Relaxed structures from a DFT study of gaseous PFCl; name: chlorofluorophosphorus

They can include metastable forms and fragments. An ion may have rearranged or come apart. Learned potentials proposed many of the starting structures.

The neutral form of PFCl (1 Cl, 1 F and 1 P atoms, doublet), relaxed in ωB97X-D3(BJ):
3
pbc="F F F"
P -0.413 0.462 -0.475
F -0.858 0.2 1.032
Cl 1.271 -0.662 -0.556

The cation of PFCl (1 Cl, 1 F and 1 P atoms, charge +1, singlet), relaxed in ωB97X-D3(BJ):
3
pbc="F F F"
P -0.062 0.342 0.623
F 0.439 1.092 -0.606
Cl -0.377 -1.434 -0.018

The anion of PFCl (1 Cl, 1 F and 1 P atoms, charge -1, singlet), relaxed in ωB97X-D3(BJ):
3
pbc="F F F"
P -0.399 0.511 -0.56
F -0.935 0.268 1.012
Cl 1.334 -0.779 -0.452
